Relaxed crystal structures

Zr2N2S (P63/mmc), relaxed in r2SCAN:
{"group": "P6_3/mmc", "cell": {"a": 3.617, "c": 12.87}, "sites": [["Zr", "4f", "1/3", "2/3", 0.1021], ["N", "4f", "1/3", "2/3", 0.9323], ["S", "2b", 0, 0, 0.25]]}

Hf2N2Te (P63/mmc), relaxed in r2SCAN:
{"group": "P6_3/mmc", "cell": {"a": 3.67, "c": 13.984}, "sites": [["Hf", "4f", "1/3", "2/3", 0.0909], ["N", "4f", "1/3", "2/3", 0.9374], ["Te", "2b", 0, 0, 0.25]]}

Ti2N2S (P63/mmc), relaxed in r2SCAN:
{"group": "P6_3/mmc", "cell": {"a": 3.389, "c": 12.106}, "sites": [["Ti", "4f", "1/3", "2/3", 0.1002], ["N", "4f", "1/3", "2/3", 0.932], ["S", "2b", 0, 0, 0.25]]}

Hf2N2Te (I4/mmm), relaxed in r2SCAN:
{"group": "I4/mmm", "cell": {"a": 3.772, "c": 12.063}, "sites": [["Hf", "4e", 0, 0, 0.3288], ["N", "4d", 0, 0.5, 0.25], ["Te", "2a", 0, 0, 0]]}

Hf2N2Te (Fmm2), relaxed in r2SCAN:
{"group": "Fmm2", "cell": {"a": 5.357, "b": 12.22, "c": 5.421}, "sites": [["Hf", "8c", 0, 0.3259, 0], ["N", "8b", 0.25, 0.25, 0.261], ["Te", "4a", 0, 0, 0.1003]]}
